Relaxed point defects in LuIn3O6 (P1)

Each is one defect in a periodic cell, named by the atoms that it adds and removes. Nearby atoms may have rearranged, and its site needn't be the most stable one. Unless it was free, the lattice is the bulk crystal's, which may come from another functional.

Lu in place of one O atom (In24Lu9O47, charge +4, atomic moments summing to 0.6 μB), loosely relaxed in r2SCAN:
80
Lattice="-5.8788 4.1343 -7.2479 5.8495 -4.1975 -7.2481 -5.9194 -8.3326 -0.0007" pbc="T T T"
O -5.134 -7.007 -13.016
In -5.666 -4.971 -12.697
O -0.637 -1.085 -12.575
In -3.08 -6.85 -12.461
O -3.541 -4.723 -12.456
In -5.946 -7.894 -11.154
O -0.383 -3.679 -11.12
O -3.412 -2.088 -11.068
O -2.265 0.525 -11.024
Lu -2.65 -9.854 -10.918
O -1.714 -6.206 -10.814
O -6.253 -5.778 -10.77
In 0.386 -5.628 -10.77
O -3.86 -7.998 -10.698
Lu -2.565 -4.04 -10.668
O 2.339 -2.762 -9.409
Lu -2.584 -0.897 -9.38
O -0.305 -0.774 -9.447
O -6.419 -2.81 -9.303
In -2.812 -7.015 -9.075
In 0.223 -2.856 -9.122
O -1.829 -8.952 -8.951
O -3.814 -5.012 -9.037
O -4.686 -0.588 -8.976
In -5.692 1.309 -9.037
O -8.203 -4.961 -8.927
In -5.947 -4.869 -8.934
O 0.661 -4.941 -8.76
In 2.872 -4.79 -8.798
O -1.921 -2.929 -8.795
In -5.983 -1.559 -7.588
In -3.031 -10.025 -7.498
In -0.106 -0.11 -7.493
O 0.682 -8.234 -7.371
O -1.695 -6.023 -7.364
O -2.258 0.091 -7.433
O -4.659 2.367 -7.436
Lu -2.751 -4.154 -7.257
Lu -0.101 -12.478 -7.213
In 2.917 -8.322 -7.247
O -3.925 -7.78 -7.221
O 2.63 -6.215 -7.151
O -6.261 -6.126 -7.186
O -6.675 0.423 -7.239
In -8.498 -6.074 -7.068
O 3.685 -3.605 -7.104
O -8.031 -2.099 -7.103
O 0.781 -2.051 -7.143
In 0.449 -6.112 -6.998
In -2.289 -7.288 -5.756
O -5.008 -1.93 -5.787
O -1.986 -9.372 -5.737
O -2.034 -2.766 -5.721
In -5.513 1.315 -5.68
O -3.957 -4.9 -5.551
O -8.001 -4.54 -5.577
In -5.051 -6.713 -5.531
In 3.086 -4.892 -5.461
O 0.933 -4.559 -5.548
In -2.706 -0.743 -5.484
Lu -5.924 -3.898 -5.334
O -0.451 -0.291 -5.274
In 0.067 -2.652 -5.214
O -3.437 1.245 -5.172
O -0.353 -7.052 -5.079
O -3.523 -7.565 -4.025
O -6.293 -6.107 -3.889
In -2.921 -3.607 -3.796
In -2.611 -9.861 -3.701
Lu 0.369 -5.635 -3.631
O -0.837 -3.775 -3.453
O 1.222 -1.891 -3.535
O -3.264 -1.448 -3.528
O -5.125 -3.503 -3.425
Lu -5.619 -8.259 -3.224
O -3.181 -4.871 -2.078
Lu -5.51 -5.041 -1.981
In -2.76 -6.977 -1.83
O -0.907 -0.951 -1.828
O -4.924 -7.11 -1.506

In in place of one O atom (In25Lu8O47, charge +1), loosely relaxed in r2SCAN:
80
Lattice="-5.8788 4.1343 -7.2479 5.8495 -4.1975 -7.2481 -5.9194 -8.3326 -0.0007" pbc="T T T"
O -5.186 -6.991 -12.962
O -0.604 -1.154 -12.612
O -3.564 -4.673 -12.487
In -3.164 -6.785 -12.194
In -5.974 -7.958 -11.127
O -3.4 -2.086 -11.076
O -0.442 -3.669 -11.023
O -2.239 0.489 -11.037
Lu -2.668 -9.898 -10.861
O -3.879 -8.037 -10.662
O -1.761 -6.156 -10.683
O -6.325 -5.781 -10.736
Lu -2.571 -4.022 -10.625
O 2.307 -2.793 -9.375
Lu -2.5 -0.926 -9.361
O -6.456 -2.72 -9.314
O -0.277 -0.758 -9.335
O -3.835 -5.094 -9.143
In 0.174 -2.897 -9.051
O -4.6 -0.493 -9.096
O -1.802 -8.979 -8.957
In -2.795 -7.054 -9.003
In -5.899 -4.919 -8.894
O 0.645 -5.011 -8.814
In 2.873 -4.812 -8.818
O -2.014 -2.971 -8.727
O -8.141 -4.789 -8.641
In -5.53 -1.511 -7.572
In -3.035 -10.041 -7.489
O 0.643 -8.212 -7.394
O -3.852 -7.94 -7.352
O -1.766 -5.977 -7.411
O -2.271 -0.019 -7.403
O -4.684 2.269 -7.434
In 2.866 -8.238 -7.251
In -0.015 -0.053 -7.27
O -6.75 0.285 -7.341
O -6.26 -6.275 -7.186
Lu -3.012 -4.184 -7.23
O 2.59 -6.179 -7.147
O 3.743 -3.621 -7.117
In -7.629 -3.258 -7.075
O 0.768 -2.109 -7.106
In -8.523 -6.287 -7.044
In 0.332 -6.087 -7.015
O -5.314 -3.659 -7.039
In -2.584 -7.196 -5.764
O -2.18 -2.834 -5.76
O -2.022 -9.347 -5.75
O -4.885 -0.998 -5.674
In -5.516 1.16 -5.652
O -7.871 -4.723 -5.565
O 0.932 -4.578 -5.567
In 0.103 -9.058 -5.469
In 3.106 -4.9 -5.483
In -5.665 -5.127 -5.386
In -2.739 -0.764 -5.391
O -3.537 -5.31 -5.309
In -0.035 -2.705 -5.225
O -0.607 -0.541 -5.213
O -0.514 -7.021 -5.101
O -3.401 1.287 -5.12
O -3.465 -7.864 -3.943
In -2.967 -3.689 -3.873
O -6.408 -6.268 -3.752
O -5.195 -3.681 -3.761
In -2.631 -9.899 -3.724
Lu 0.372 -5.651 -3.681
In -5.506 -1.561 -3.616
O -0.883 -3.835 -3.481
O 1.217 -1.981 -3.547
Lu -5.588 -8.229 -3.388
O -3.287 -1.582 -3.449
In -2.791 -6.823 -2.312
Lu -5.547 -5.029 -2.034
O -3.232 -4.776 -2.009
O -0.874 -0.9 -1.878
In 0.115 -2.809 -1.842
O -4.885 -7.071 -1.543
Lu -5.88 -8.295 -0.012

In in place of one O atom (In25Lu8O47, charge +3), loosely relaxed in r2SCAN:
80
Lattice="-5.8788 4.1343 -7.2479 5.8495 -4.1975 -7.2481 -5.9194 -8.3326 -0.0007" pbc="T T T"
O -5.153 -7.014 -12.96
O -0.606 -1.154 -12.613
O -3.536 -4.74 -12.505
In -3.17 -6.822 -12.158
In -5.98 -7.97 -11.125
O -3.406 -2.099 -11.086
O -0.429 -3.672 -11.025
O -2.241 0.484 -11.039
Lu -2.668 -9.898 -10.84
O -1.757 -6.175 -10.695
O -6.333 -5.781 -10.739
O -3.897 -8.045 -10.625
Lu -2.56 -4.028 -10.635
O 2.305 -2.796 -9.369
Lu -2.503 -0.931 -9.36
O -6.526 -2.704 -9.31
O -0.283 -0.751 -9.328
O -3.845 -5.093 -9.146
O -4.613 -0.53 -9.084
In -2.796 -7.055 -8.993
In 0.175 -2.896 -9.048
O -1.803 -8.977 -8.945
In -5.904 -4.927 -8.896
O 0.642 -5.013 -8.811
In 2.871 -4.814 -8.815
O -2.006 -2.979 -8.735
O -8.142 -4.777 -8.624
In -5.558 -1.489 -7.554
In -3.045 -10.044 -7.489
O 0.663 -8.219 -7.395
O -1.761 -5.989 -7.41
O -2.266 0.004 -7.41
O -4.687 2.26 -7.44
In 2.871 -8.25 -7.257
O -3.862 -7.929 -7.341
In -0.023 -0.04 -7.269
O -6.754 0.298 -7.348
O 2.591 -6.191 -7.152
Lu -2.994 -4.192 -7.232
O -6.284 -6.237 -7.15
O -5.316 -3.634 -7.065
O 3.733 -3.625 -7.111
In -7.595 -3.246 -7.103
O 0.766 -2.101 -7.106
In -8.534 -6.27 -7.028
In 0.34 -6.095 -7.017
O -2.015 -9.354 -5.761
In -2.575 -7.203 -5.766
O -2.182 -2.831 -5.761
O -4.874 -0.987 -5.679
O 0.923 -4.583 -5.566
In -5.509 1.168 -5.65
In 0.114 -9.076 -5.482
In 3.099 -4.912 -5.485
O -7.914 -4.596 -5.532
In -5.658 -5.088 -5.377
In -2.731 -0.755 -5.396
O -3.532 -5.313 -5.305
In -0.037 -2.706 -5.233
O -0.601 -0.545 -5.221
O -0.508 -7.041 -5.103
O -3.385 1.309 -5.126
O -3.436 -7.872 -3.932
In -2.959 -3.676 -3.876
In -2.629 -9.911 -3.753
O -6.403 -6.252 -3.776
O -5.176 -3.668 -3.76
Lu 0.362 -5.659 -3.686
In -5.496 -1.55 -3.616
O -0.878 -3.829 -3.487
O 1.227 -1.98 -3.55
O -3.284 -1.572 -3.452
Lu -5.589 -8.23 -3.399
In -2.83 -6.848 -2.282
Lu -5.55 -5.022 -2.039
O -3.217 -4.81 -2.028
O -0.873 -0.902 -1.887
In 0.12 -2.812 -1.85
O -4.881 -7.073 -1.55
Lu -5.893 -8.305 -0.014

In in place of one O atom (In25Lu8O47, charge +5), loosely relaxed in r2SCAN:
80
Lattice="-5.8788 4.1343 -7.2479 5.8495 -4.1975 -7.2481 -5.9194 -8.3326 -0.0007" pbc="T T T"
O -5.105 -7.011 -13.03
O -0.638 -1.149 -12.653
O -3.426 -4.792 -12.603
In -3.161 -6.827 -12.173
In -5.968 -8.045 -11.2
O -3.445 -2.12 -11.093
O -0.432 -3.629 -11.015
O -2.244 0.477 -11.045
Lu -2.685 -9.872 -10.869
O -6.275 -5.882 -10.843
In 0.354 -5.709 -10.816
O -1.735 -6.167 -10.714
Lu -2.549 -4.024 -10.665
O -3.898 -8.033 -10.627
O 2.294 -2.745 -9.402
Lu -2.509 -0.947 -9.389
O -0.287 -0.69 -9.308
O -3.785 -5.133 -9.145
O -4.614 -0.537 -9.077
In -2.698 -7.066 -9
In 0.169 -2.863 -9.049
O -1.82 -8.987 -8.935
In -5.719 -5.653 -8.929
O -6.868 -2.368 -8.927
O -8.05 -5.083 -8.844
O 0.633 -4.968 -8.786
In 2.858 -4.756 -8.808
O -2.002 -2.986 -8.756
In -3.066 -10.022 -7.49
In -5.474 -1.44 -7.474
O -4.741 2.266 -7.47
O 0.639 -8.159 -7.372
O -3.92 -7.85 -7.37
O -1.741 -6.004 -7.376
In -7.248 -3.763 -7.448
O -2.264 -0.069 -7.402
Lu -0.083 -12.487 -7.279
In 2.871 -8.138 -7.288
O -6.752 0.293 -7.296
Lu -2.942 -4.171 -7.223
In -0.039 -0.114 -7.206
In -8.645 -6.389 -7.141
O 2.569 -6.119 -7.141
O -5.184 -3.623 -7.061
O 3.71 -3.593 -7.106
O 0.77 -2.123 -7.081
O -6.355 -6.217 -7.013
In 0.338 -6.053 -6.989
O -2.029 -9.342 -5.769
In -2.573 -7.212 -5.763
O -2.177 -2.802 -5.744
O -7.947 -4.32 -5.648
O -4.868 -0.954 -5.609
In -5.54 1.188 -5.638
In 0.123 -9.089 -5.52
In 3.06 -4.876 -5.471
O 0.875 -4.605 -5.494
In -2.727 -0.732 -5.351
In -5.559 -5.053 -5.298
O -3.467 -5.304 -5.245
In -0.043 -2.71 -5.196
O -0.611 -0.539 -5.194
O -3.377 1.373 -5.183
O -0.535 -7.104 -4.971
O -3.465 -7.88 -3.942
In -2.957 -3.613 -3.858
In -2.634 -9.918 -3.76
O -6.418 -6.21 -3.784
O -5.181 -3.632 -3.739
Lu 0.332 -5.669 -3.646
O -0.899 -3.843 -3.455
O 1.209 -1.974 -3.54
Lu -5.609 -8.225 -3.393
O -3.29 -1.529 -3.427
In -2.947 -6.705 -2.392
Lu -5.577 -4.977 -2.009
O -3.291 -4.694 -2.008
In 0.082 -2.813 -1.854
O -0.893 -0.88 -1.892
O -4.858 -7.044 -1.538

In in place of one O atom (In25Lu8O47, charge -1), loosely relaxed in r2SCAN:
80
Lattice="-5.8788 4.1343 -7.2479 5.8495 -4.1975 -7.2481 -5.9194 -8.3326 -0.0007" pbc="T T T"
O -5.371 -6.971 -12.963
O -0.627 -1.166 -12.599
O -3.697 -4.48 -12.395
In -3.352 -6.623 -12.022
In -6.022 -7.959 -11.131
O -0.421 -3.635 -11.037
O -3.39 -2.038 -11.041
O -2.281 0.462 -11.043
O -6.224 -5.819 -10.774
O -3.914 -8.06 -10.611
O -1.73 -6.105 -10.56
Lu -2.557 -3.985 -10.594
O -6.372 -2.981 -9.638
O 2.346 -2.767 -9.42
Lu -2.56 -0.889 -9.317
O -0.307 -0.75 -9.334
O -3.796 -5.133 -9.178
In 0.205 -2.866 -9.09
O -1.788 -8.981 -8.975
In -2.791 -7.061 -8.966
O -4.681 -0.601 -8.971
O -8.118 -5.308 -8.939
In -5.907 -4.897 -8.883
O 0.65 -4.98 -8.828
In 2.874 -4.813 -8.831
O -1.975 -2.928 -8.728
In -3.015 -10.04 -7.511
In -5.739 -1.633 -7.459
O 0.633 -8.229 -7.42
O -1.755 -6.039 -7.399
O -2.236 0.011 -7.383
O -4.659 2.3 -7.438
O -3.833 -7.963 -7.32
In -0.007 -0.049 -7.276
O -6.796 0.502 -7.311
In 2.862 -8.265 -7.226
O -6.168 -6.299 -7.199
O 2.551 -6.182 -7.165
Lu -2.907 -4.199 -7.235
In -8.464 -6.221 -7.085
O -4.98 -3.769 -7.139
O 3.7 -3.637 -7.12
O 0.782 -2.111 -7.121
In 0.335 -6.1 -7.04
In -7.898 -2.918 -6.826
O -2.083 -9.344 -5.718
In -2.604 -7.19 -5.689
O -7.76 -4.748 -5.661
O -2.135 -2.831 -5.735
O -4.804 -0.928 -5.67
In -5.482 1.177 -5.682
O 0.924 -4.581 -5.585
In 0.047 -9.028 -5.468
In -5.621 -5.02 -5.499
In 3.089 -4.93 -5.484
In -2.718 -0.744 -5.399
O -3.475 -5.303 -5.281
O -0.522 -6.981 -5.187
In -0.019 -2.713 -5.214
O -0.588 -0.552 -5.226
O -3.367 1.333 -5.131
O -6.348 -6.226 -3.853
O -3.45 -7.832 -3.838
In -2.946 -3.711 -3.843
O -5.17 -3.647 -3.812
In -2.615 -9.928 -3.69
Lu 0.36 -5.693 -3.654
Lu -8.449 -5.643 -3.69
In -5.509 -1.541 -3.677
O 1.196 -1.99 -3.554
O -0.863 -3.852 -3.471
Lu -5.591 -8.204 -3.394
O -3.274 -1.587 -3.448
Lu -5.511 -5.023 -2.084
In -2.781 -7.074 -2.016
O -3.241 -4.8 -2.016
O -0.889 -0.931 -1.902
In 0.129 -2.838 -1.812
O -5.128 -7.055 -1.576
Lu -5.899 -8.3 -0.016

In in place of one O atom (In25Lu8O47, charge +2, atomic moments summing to 0.7 μB), loosely relaxed in r2SCAN:
80
Lattice="-5.8788 4.1343 -7.2479 5.8495 -4.1975 -7.2481 -5.9194 -8.3326 -0.0007" pbc="T T T"
O -5.168 -7.003 -12.961
O -0.606 -1.154 -12.612
O -3.549 -4.708 -12.496
In -3.166 -6.807 -12.178
In -5.977 -7.964 -11.126
O -3.405 -2.095 -11.081
O -0.435 -3.671 -11.024
O -2.24 0.484 -11.038
Lu -2.667 -9.898 -10.849
O -1.759 -6.167 -10.692
O -6.332 -5.78 -10.738
O -3.888 -8.041 -10.644
Lu -2.565 -4.026 -10.631
O 2.306 -2.795 -9.373
Lu -2.501 -0.93 -9.36
O -6.496 -2.709 -9.31
O -0.28 -0.754 -9.331
O -3.84 -5.094 -9.145
O -4.606 -0.511 -9.092
O -1.803 -8.978 -8.951
In -2.796 -7.055 -8.998
In 0.174 -2.897 -9.049
In -5.902 -4.923 -8.895
O 0.643 -5.012 -8.812
In 2.872 -4.813 -8.816
O -2.01 -2.976 -8.731
O -8.141 -4.775 -8.626
In -5.54 -1.496 -7.563
In -3.041 -10.043 -7.489
O 0.655 -8.215 -7.395
O -1.764 -5.984 -7.411
O -2.27 -0.006 -7.407
O -4.685 2.266 -7.437
In 2.87 -8.245 -7.254
O -3.858 -7.934 -7.347
In -0.02 -0.045 -7.27
O -6.751 0.293 -7.345
O -6.274 -6.254 -7.165
O 2.591 -6.187 -7.15
Lu -3.004 -4.188 -7.232
O -5.313 -3.644 -7.052
O 3.737 -3.624 -7.113
In -7.605 -3.247 -7.086
O 0.766 -2.105 -7.106
In -8.529 -6.275 -7.034
In 0.336 -6.091 -7.016
O -2.018 -9.351 -5.758
In -2.58 -7.2 -5.766
O -2.182 -2.832 -5.761
O -4.878 -0.991 -5.675
O 0.926 -4.582 -5.567
In -5.512 1.165 -5.65
In 0.109 -9.067 -5.476
In 3.101 -4.908 -5.483
O -7.893 -4.653 -5.545
In -5.66 -5.106 -5.38
In -2.734 -0.759 -5.393
O -3.534 -5.312 -5.307
In -0.036 -2.707 -5.23
O -0.604 -0.543 -5.217
O -0.512 -7.032 -5.103
O -3.391 1.299 -5.123
O -3.449 -7.869 -3.937
In -2.962 -3.682 -3.874
O -6.405 -6.26 -3.764
O -5.184 -3.675 -3.759
In -2.631 -9.907 -3.745
Lu 0.365 -5.657 -3.684
In -5.5 -1.556 -3.615
O -0.88 -3.832 -3.484
O 1.222 -1.98 -3.55
O -3.285 -1.578 -3.45
Lu -5.589 -8.23 -3.394
In -2.814 -6.84 -2.293
Lu -5.549 -5.026 -2.036
O -3.223 -4.798 -2.019
O -0.873 -0.9 -1.884
In 0.118 -2.809 -1.847
O -4.884 -7.073 -1.546
Lu -5.889 -8.301 -0.013

In in place of one O atom (In25Lu8O47, charge +4, atomic moments summing to 0.7 μB), loosely relaxed in r2SCAN:
80
Lattice="-5.8788 4.1343 -7.2479 5.8495 -4.1975 -7.2481 -5.9194 -8.3326 -0.0007" pbc="T T T"
O -5.133 -7.02 -12.968
O -0.61 -1.154 -12.615
O -3.484 -4.779 -12.55
In -3.174 -6.835 -12.138
In -5.982 -7.982 -11.13
O -3.421 -2.114 -11.091
O -0.425 -3.67 -11.019
O -2.241 0.479 -11.046
Lu -2.681 -9.888 -10.832
O -6.341 -5.787 -10.756
In 0.357 -5.746 -10.84
O -1.754 -6.18 -10.696
O -3.908 -8.046 -10.608
Lu -2.552 -4.029 -10.645
O 2.304 -2.789 -9.377
Lu -2.495 -0.938 -9.371
O -0.284 -0.746 -9.323
O -6.595 -2.652 -9.204
O -3.84 -5.094 -9.146
O -4.604 -0.521 -9.106
In -2.79 -7.058 -8.985
In 0.174 -2.892 -9.043
O -1.807 -8.976 -8.94
In -5.886 -4.999 -8.909
O 0.643 -5.006 -8.8
In 2.87 -4.803 -8.812
O -2.005 -2.986 -8.743
O -8.148 -4.774 -8.635
In -3.052 -10.043 -7.49
In -5.459 -1.461 -7.533
O 0.666 -8.204 -7.392
O -1.754 -5.995 -7.402
O -2.278 -0.006 -7.414
O -4.706 2.245 -7.445
In 2.872 -8.218 -7.278
O -3.875 -7.917 -7.339
In -0.029 -0.042 -7.266
O -6.751 0.251 -7.338
Lu -2.972 -4.192 -7.23
In -7.492 -3.318 -7.183
In -8.56 -6.285 -7.055
O -6.313 -6.217 -7.129
O 2.592 -6.177 -7.15
O -5.302 -3.622 -7.059
O 3.729 -3.621 -7.108
O 0.765 -2.103 -7.103
In 0.341 -6.088 -7.007
O -2.006 -9.354 -5.777
In -2.571 -7.21 -5.77
O -2.186 -2.822 -5.759
O -4.862 -0.976 -5.648
In -5.513 1.173 -5.638
In 0.123 -9.085 -5.498
In 3.092 -4.911 -5.483
O 0.911 -4.592 -5.545
O -7.934 -4.492 -5.549
In -5.629 -5.092 -5.359
In -2.721 -0.743 -5.378
O -3.517 -5.315 -5.297
In -0.042 -2.707 -5.233
O -0.602 -0.538 -5.225
O -0.511 -7.063 -5.069
O -3.372 1.339 -5.141
O -3.455 -7.889 -3.953
In -2.958 -3.668 -3.872
In -2.645 -9.926 -3.795
O -6.418 -6.24 -3.785
O -5.17 -3.668 -3.753
Lu 0.35 -5.662 -3.679
O 1.215 -1.98 -3.554
O -0.887 -3.833 -3.484
Lu -5.607 -8.233 -3.4
O -3.283 -1.567 -3.442
In -2.874 -6.847 -2.319
Lu -5.56 -5.013 -2.032
O -3.219 -4.818 -2.017
In 0.105 -2.815 -1.856
O -0.878 -0.904 -1.884
O -4.884 -7.071 -1.549
Lu -5.903 -8.309 -0.014
